Relaxed structures: Fm-3m SrSe(100) on Cmce LaOS(201)

8 cells of SrSe(100) on 3 of LaOS(201), with [010] along [1-3-2]; the film is strained by +0.6% and +0.3% in the plane and +0.1% along its normal. The learned potential PET-MAD placed the film on the substrate, for up to three pairs of terminations. DFT then relaxed up to 6 Å on each side of the interface, with the rest of the substrate held and the rest of the film rigid, and the same atoms of each slab alone.

The interface (54 La, 54 O, 54 S, 48 Se and 48 Sr atoms), relaxed in r2SCAN+rVV10:
258
Lattice="-8.8912 -8.8638 0 8.8912 -8.8638 0 0 0 51.2" pbc="T T F"
S -4.224 -8.021 6.668
S 1.704 -8.021 6.668
S 7.631 -8.021 6.668
O -4.152 -12.848 6.764
O 1.775 -12.848 6.764
O -1.188 -3.984 6.764
La 0.291 -14.381 7.165
La -2.672 -5.517 7.165
La 3.255 -5.517 7.165
S 0.141 -17.184 8.193
S -2.823 -8.32 8.193
S 3.104 -8.32 8.193
La -3.052 -12.347 8.55
La 2.875 -12.347 8.55
La -0.089 -3.483 8.55
O -1.362 -14.104 8.788
O -4.326 -5.24 8.788
O 1.602 -5.24 8.788
O 1.632 -14.265 9.052
O -1.331 -5.401 9.052
O 4.596 -5.401 9.052
La -5.697 -7.271 9.218
La 0.231 -7.271 9.218
La 6.158 -7.271 9.218
S -5.142 -10.238 9.43
S 0.786 -10.238 9.43
S 6.713 -10.238 9.43
S -0.757 -11.206 10.503
S 5.17 -11.206 10.503
S 2.207 -2.343 10.503
La 0.094 -14.323 10.829
La -2.87 -5.459 10.829
La 3.058 -5.459 10.829
O -1.403 -16.116 11.148
O -7.312 -7.394 11.06
O -1.385 -7.394 11.06
O 4.543 -7.394 11.06
O -4.366 -7.252 11.148
O 1.561 -7.252 11.148
La -2.956 -9.188 11.416
La 2.972 -9.188 11.416
La 0.008 -0.324 11.416
S -3.7 -12.207 11.632
S 2.227 -12.207 11.632
S -0.737 -3.344 11.632
S -2.224 -13.236 12.741
S 3.703 -13.236 12.741
S 0.739 -4.372 12.741
La -5.928 -7.434 12.976
La 0 -7.434 12.976
La 5.927 -7.434 12.976
O -7.442 -9.298 13.292
O -4.478 -9.298 13.292
O -1.514 -9.298 13.292
O 1.45 -9.298 13.292
O 4.413 -9.298 13.292
O 7.377 -9.298 13.292
La -5.927 -11.162 13.608
La 0 -11.162 13.608
La 5.928 -11.162 13.608
S 0.739 -14.224 13.843
S -2.224 -5.361 13.843
S 3.703 -5.361 13.843
S -0.739 -15.214 14.945
S -3.703 -6.35 14.945
S 2.224 -6.35 14.945
La -2.964 -9.413 15.179
La 2.964 -9.413 15.179
La 0 -0.549 15.179
O -4.413 -11.277 15.495
O -1.45 -11.277 15.495
O 1.514 -11.277 15.495
O 4.478 -11.277 15.495
O -1.45 -2.413 15.495
O 1.514 -2.413 15.495
La -2.964 -13.141 15.811
La 2.964 -13.141 15.811
La 0 -4.277 15.811
S -6.667 -7.339 16.046
S -0.739 -7.339 16.046
S 5.188 -7.339 16.046
S -5.188 -8.329 17.148
S 0.739 -8.329 17.148
S 6.667 -8.329 17.148
La -5.928 -11.392 17.382
La 0 -11.392 17.382
La 5.928 -11.392 17.382
O -4.478 -13.255 17.698
O -1.514 -13.255 17.698
O 1.45 -13.255 17.698
O 4.413 -13.255 17.698
O -1.514 -4.392 17.698
O 1.449 -4.392 17.698
La 0 -15.119 18.015
La -2.964 -6.256 18.015
La 2.964 -6.256 18.015
S -8.152 -9.318 18.249
S -2.224 -9.318 18.249
S 3.703 -9.318 18.249
S -3.703 -10.308 19.351
S 2.224 -10.308 19.351
S -0.739 -1.444 19.351
La -2.964 -13.37 19.585
La 2.964 -13.37 19.585
La 0 -4.506 19.585
O -1.449 -15.234 19.902
O 1.514 -15.234 19.902
O -4.413 -6.37 19.902
O -1.45 -6.37 19.902
O 1.514 -6.37 19.902
O 4.478 -6.37 19.902
La -5.928 -8.234 20.218
La 0 -8.234 20.218
La 5.928 -8.234 20.218
S -0.739 -11.297 20.452
S 5.188 -11.297 20.452
S 2.224 -2.433 20.452
S -2.222 -3.458 21.522
S -5.194 -12.287 21.581
S 0.673 -12.286 21.654
La 0.011 -15.32 21.821
La -2.93 -6.503 21.797
La 2.981 -6.496 21.814
O -4.464 -8.379 22.077
O -1.49 -8.363 22.088
O 1.454 -8.404 22.13
O 4.405 -8.386 22.097
O -7.443 -8.308 22.068
O 7.357 -8.344 22.119
La 2.899 -10.286 22.433
La -2.969 -10.226 22.399
La -0.018 -1.357 22.354
S 3.669 -13.337 22.686
S 0.807 -4.409 22.659
S -2.206 -13.326 22.768
S -0.694 -5.4 23.738
S 5.126 -5.418 23.824
S 2.177 -14.191 23.907
La 5.885 -8.478 23.942
La -5.934 -8.4 23.916
La 0.053 -8.444 24.005
O -7.374 -10.27 24.119
O 4.48 -10.397 24.163
O -1.46 -10.241 24.241
O -1.474 -1.557 24.324
O -4.483 -10.334 24.405
La -2.941 -3.463 24.527
O 1.48 -10.464 24.582
La 2.851 -3.325 24.681
La -0.37 -12.194 24.872
S -3.471 -6.716 24.941
S 2.377 -6.591 24.957
S -0.62 -15.758 25.242
La 0.134 -1.281 26.041
S 1.192 -16.341 26.133
La 3.317 -10.531 26.139
La -2.941 -9.943 26.114
S -1.828 -7.301 26.131
S 3.703 -7.69 26.187
O -1.918 -11.865 26.444
O 5.248 -11.717 26.504
O 1.667 -2.83 26.488
Se -0.274 -9.65 28.642
Se -4.683 -9.648 28.72
Sr 1.879 -7.308 28.786
Sr -2.768 -3.079 28.818
Sr -2.412 -12.081 28.893
Sr 6.254 -7.385 28.891
Sr 1.922 -3.095 28.882
Se -0.298 -14.177 29.026
Se 3.965 -9.686 29.027
Sr -7.021 -7.449 29.021
Sr -2.564 -7.261 29.026
Se -4.932 -5.231 29.022
Se 4.136 -5.181 28.97
Se -0.379 -5.143 28.971
Se -0.478 -0.822 28.956
Sr 1.766 -11.981 29.298
Se -2.543 -11.86 32.046
Sr -4.778 -9.685 32.023
Sr -0.365 -9.614 32.023
Se 6.29 -7.455 32.028
Se 1.851 -7.429 32.008
Sr -0.353 -5.181 32.039
Sr 4.079 -5.212 32.045
Sr -0.388 -14.145 32.11
Sr 4.077 -9.637 32.099
Se -7.026 -7.492 32.089
Se -2.581 -7.447 32.078
Sr -4.804 -5.238 32.102
Se -2.627 -3.008 32.061
Se 1.879 -2.976 32.059
Sr -0.393 -0.831 32.067
Se 1.826 -11.869 32.184
Se -0.365 -14.09 35.186
Sr -2.588 -11.874 35.186
Sr 1.858 -11.874 35.186
Se -4.811 -9.658 35.186
Se -0.365 -9.658 35.186
Se 4.08 -9.658 35.186
Sr -7.034 -7.442 35.186
Sr -2.588 -7.442 35.186
Sr 1.858 -7.442 35.186
Sr 6.303 -7.442 35.186
Se -4.811 -5.226 35.186
Se -0.365 -5.226 35.186
Se 4.08 -5.226 35.186
Sr -2.588 -3.01 35.186
Sr 1.858 -3.01 35.186
Se -0.365 -0.794 35.186
Sr -0.365 -14.09 38.316
Se -2.588 -11.874 38.316
Se 1.858 -11.874 38.316
Sr -4.811 -9.658 38.316
Sr -0.365 -9.658 38.316
Sr 4.08 -9.658 38.316
Se -7.034 -7.442 38.316
Se -2.588 -7.442 38.316
Se 1.858 -7.442 38.316
Se 6.303 -7.442 38.316
Sr -4.811 -5.226 38.316
Sr -0.365 -5.226 38.316
Sr 4.08 -5.226 38.316
Se -2.588 -3.01 38.316
Se 1.858 -3.01 38.316
Sr -0.365 -0.794 38.316
Se -0.365 -14.086 41.423
Sr -2.583 -11.869 41.448
Sr 1.863 -11.869 41.448
Se -4.81 -9.654 41.423
Se -0.365 -9.654 41.423
Se 4.081 -9.654 41.423
Sr -7.028 -7.437 41.448
Sr -2.583 -7.437 41.448
Sr 1.863 -7.437 41.448
Sr 6.308 -7.437 41.448
Se -4.81 -5.223 41.423
Se -0.365 -5.223 41.423
Se 4.081 -5.223 41.423
Sr -2.583 -3.005 41.448
Sr 1.863 -3.005 41.448
Se -0.365 -0.791 41.423
Sr -0.364 -14.086 44.48
Sr -4.809 -9.654 44.48
Sr -0.364 -9.654 44.48
Sr 4.082 -9.654 44.48
Sr -4.809 -5.222 44.48
Sr -0.364 -5.222 44.48
Sr 4.082 -5.222 44.48
Sr -0.364 -0.79 44.48
Se -2.587 -11.87 44.561
Se 1.858 -11.87 44.561
Se -7.033 -7.438 44.561
Se -2.587 -7.438 44.561
Se 1.858 -7.438 44.561
Se 6.304 -7.438 44.561
Se -2.587 -3.006 44.561
Se 1.858 -3.006 44.561

The strained slab of Fm-3m SrSe(100) alone (48 Se and 48 Sr atoms), relaxed in r2SCAN+rVV10:
96
Lattice="-8.8912 -8.8638 0 8.8912 -8.8638 0 0 0 28.8" pbc="T T F"
Se -0.354 -14.09 6.59
Se -4.8 -9.659 6.59
Se -0.354 -9.659 6.59
Se 4.092 -9.659 6.59
Se -4.8 -5.227 6.59
Se -0.354 -5.227 6.59
Se 4.092 -5.227 6.59
Se -0.354 -0.795 6.59
Sr -2.576 -11.875 6.671
Sr 1.87 -11.875 6.671
Sr -7.021 -7.444 6.671
Sr -2.576 -7.444 6.671
Sr 1.87 -7.444 6.671
Sr 6.315 -7.444 6.671
Sr -2.576 -3.012 6.671
Sr 1.87 -3.012 6.671
Sr -0.354 -14.093 9.703
Se -2.578 -11.876 9.728
Se 1.867 -11.876 9.728
Sr -4.8 -9.661 9.703
Sr -0.354 -9.661 9.703
Sr 4.091 -9.661 9.703
Se -7.024 -7.444 9.728
Se -2.578 -7.444 9.728
Se 1.867 -7.444 9.728
Se 6.313 -7.444 9.728
Sr -4.8 -5.229 9.703
Sr -0.354 -5.229 9.703
Sr 4.091 -5.229 9.703
Se -2.578 -3.012 9.728
Se 1.868 -3.012 9.728
Sr -0.354 -0.797 9.703
Se -0.355 -14.094 12.834
Sr -2.577 -11.879 12.834
Sr 1.868 -11.879 12.834
Se -4.8 -9.663 12.834
Se -0.354 -9.663 12.834
Se 4.091 -9.663 12.834
Sr -7.023 -7.447 12.834
Sr -2.577 -7.447 12.834
Sr 1.868 -7.447 12.834
Sr 6.314 -7.447 12.834
Se -4.8 -5.231 12.834
Se -0.355 -5.231 12.834
Se 4.091 -5.231 12.834
Sr -2.577 -3.015 12.834
Sr 1.868 -3.015 12.834
Se -0.354 -0.799 12.834
Sr -0.355 -14.094 15.964
Se -2.577 -11.879 15.964
Se 1.868 -11.879 15.964
Sr -4.8 -9.663 15.964
Sr -0.354 -9.663 15.964
Sr 4.091 -9.663 15.964
Se -7.023 -7.447 15.964
Se -2.577 -7.447 15.964
Se 1.868 -7.447 15.964
Se 6.314 -7.447 15.964
Sr -4.8 -5.231 15.964
Sr -0.355 -5.231 15.964
Sr 4.091 -5.231 15.964
Se -2.577 -3.015 15.964
Se 1.868 -3.015 15.964
Sr -0.354 -0.799 15.964
Se -0.354 -14.091 19.071
Sr -2.572 -11.874 19.097
Sr 1.873 -11.874 19.097
Se -4.8 -9.659 19.071
Se -0.354 -9.659 19.071
Se 4.092 -9.659 19.071
Sr -7.018 -7.442 19.097
Sr -2.572 -7.442 19.097
Sr 1.873 -7.442 19.097
Sr 6.319 -7.442 19.097
Se -4.8 -5.227 19.071
Se -0.354 -5.227 19.071
Se 4.092 -5.227 19.071
Sr -2.572 -3.01 19.097
Sr 1.873 -3.01 19.097
Se -0.354 -0.795 19.071
Sr -0.353 -14.091 22.129
Sr -4.799 -9.659 22.129
Sr -0.353 -9.659 22.129
Sr 4.093 -9.659 22.129
Sr -4.799 -5.227 22.129
Sr -0.353 -5.227 22.129
Sr 4.093 -5.227 22.129
Sr -0.353 -0.795 22.129
Se -2.577 -11.874 22.21
Se 1.869 -11.874 22.21
Se -7.022 -7.442 22.21
Se -2.577 -7.442 22.21
Se 1.869 -7.442 22.21
Se 6.314 -7.442 22.21
Se -2.577 -3.01 22.21
Se 1.869 -3.01 22.21
